Relaxed structures: Fm-3m Ir(111) on Pnma Fe3C(010)

4 cells of Ir(111) on 1 of Fe3C(010), with [1-21] along [001]; the film is strained by −3.3% and −4.7% in the plane and +2.1% along its normal. The learned potential PET-MAD placed the film on the substrate, for up to three pairs of terminations. DFT then relaxed up to 6 Å on each side of the interface, with the rest of the substrate held and the rest of the film rigid, and the same atoms of each slab alone.

The interface (C8Fe24Ir24), relaxed in r2SCAN+rVV10:
56
Lattice="4.5383 0 0 0 5.1679 0 0 0 38.4" pbc="T T F"
C 1.986 0.647 6.675
Fe 3.009 2.386 6.675
C 0.283 3.231 6.675
Fe 3.798 4.97 6.675
Fe 0.738 1.679 7.905
Fe 1.532 4.263 7.905
Fe 3.007 0.905 8.704
Fe 3.801 3.489 8.704
Fe 0.74 0.198 9.935
C 4.255 1.937 9.935
Fe 1.529 2.782 9.935
C 2.552 4.521 9.935
Fe 3.007 0.905 11.165
Fe 3.801 3.489 11.165
Fe 0.738 1.679 11.964
Fe 1.532 4.263 11.964
C 1.986 0.647 13.195
Fe 3.009 2.386 13.195
C 0.283 3.231 13.195
Fe 3.798 4.97 13.195
Fe 0.745 1.673 14.404
Fe 1.55 4.262 14.401
Fe 3.832 3.498 15.248
Fe 3.055 0.897 15.264
Fe 0.832 0.235 16.431
C 4.341 1.929 16.392
Fe 1.573 2.813 16.406
C 2.608 4.51 16.472
Fe 3.28 0.777 17.78
Fe 3.759 3.323 17.758
Fe 1.409 4.375 18.426
Fe 1.126 1.794 18.451
Ir 3.612 4.459 20.018
Ir 3.617 1.867 20.206
Ir 1.347 0.556 20.589
Ir 1.345 3.154 20.589
Ir 2.939 0.58 22.674
Ir 2.937 3.164 22.679
Ir 0.643 1.865 22.811
Ir 0.642 4.451 22.805
Ir 4.432 0.577 25.03
Ir 2.171 1.871 24.985
Ir 4.432 3.161 25.028
Ir 2.171 4.455 24.981
Ir 1.405 0.578 27.258
Ir 3.674 1.87 27.258
Ir 1.405 3.162 27.258
Ir 3.674 4.454 27.258
Ir 2.913 0.577 29.5
Ir 0.644 1.869 29.5
Ir 2.913 3.16 29.5
Ir 0.644 4.452 29.5
Ir 4.417 0.576 31.722
Ir 2.147 1.868 31.722
Ir 4.417 3.16 31.722
Ir 2.147 4.452 31.722

The strained slab of Fm-3m Ir(111) alone (Ir24), relaxed in r2SCAN+rVV10:
24
Lattice="4.5383 0 0 0 5.1679 0 0 0 25.6" pbc="T T F"
Ir 1.48 0.593 7.199
Ir 3.749 1.885 7.199
Ir 1.48 3.177 7.199
Ir 3.749 4.469 7.199
Ir 2.98 0.593 9.429
Ir 0.711 1.885 9.429
Ir 2.98 3.177 9.429
Ir 0.711 4.469 9.429
Ir 4.487 0.593 11.681
Ir 2.218 1.885 11.681
Ir 4.487 3.177 11.681
Ir 2.218 4.469 11.681
Ir 1.459 0.594 13.933
Ir 3.728 1.886 13.933
Ir 1.459 3.178 13.933
Ir 3.728 4.47 13.933
Ir 2.967 0.593 16.175
Ir 0.698 1.885 16.175
Ir 2.967 3.177 16.175
Ir 0.698 4.469 16.175
Ir 4.471 0.592 18.397
Ir 2.202 1.884 18.397
Ir 4.471 3.176 18.397
Ir 2.202 4.468 18.397

The interface (C8Fe24Ir24), relaxed in r2SCAN+rVV10:
56
Lattice="4.5383 0 0 0 5.1679 0 0 0 40.32" pbc="T T F"
Fe 0.738 1.679 7.407
Fe 1.532 4.263 7.407
C 1.986 0.647 8.638
Fe 3.009 2.386 8.638
C 0.283 3.231 8.638
Fe 3.798 4.97 8.638
Fe 0.738 1.679 9.868
Fe 1.532 4.263 9.868
Fe 3.007 0.905 10.667
Fe 3.801 3.489 10.667
Fe 0.74 0.198 11.898
C 4.255 1.937 11.898
Fe 1.529 2.782 11.898
C 2.552 4.521 11.898
Fe 3.007 0.905 13.128
Fe 3.801 3.489 13.128
Fe 0.738 1.679 13.927
Fe 1.532 4.263 13.927
C 2.008 0.649 15.144
Fe 3.021 2.399 15.15
Fe 3.818 4.978 15.131
C 0.308 3.234 15.169
Fe 0.791 1.683 16.41
Fe 1.55 4.293 16.426
Fe 3.033 0.92 17.135
Fe 3.884 3.5 17.127
C 4.364 1.892 18.239
C 2.591 4.507 18.231
Fe 1.543 2.755 18.588
Fe 0.892 0.17 18.811
Fe 3.2 0.869 19.528
Fe 3.731 3.409 19.5
Ir 1.361 3.444 21.023
Ir 1.397 0.856 21.457
Ir 3.65 2.164 21.674
Ir 3.66 4.729 21.662
Ir 0.658 2.169 23.809
Ir 0.656 4.748 23.814
Ir 2.904 0.874 23.882
Ir 2.905 3.459 23.879
Ir 4.421 0.881 26.087
Ir 2.148 2.171 26.118
Ir 4.421 3.465 26.087
Ir 2.147 4.753 26.125
Ir 1.389 0.878 28.358
Ir 3.659 2.17 28.358
Ir 1.389 3.462 28.358
Ir 3.659 4.754 28.358
Ir 2.898 0.877 30.6
Ir 0.628 2.169 30.6
Ir 2.898 3.461 30.6
Ir 0.628 4.753 30.6
Ir 4.401 0.876 32.822
Ir 2.132 2.168 32.822
Ir 4.401 3.46 32.822
Ir 2.132 4.752 32.822
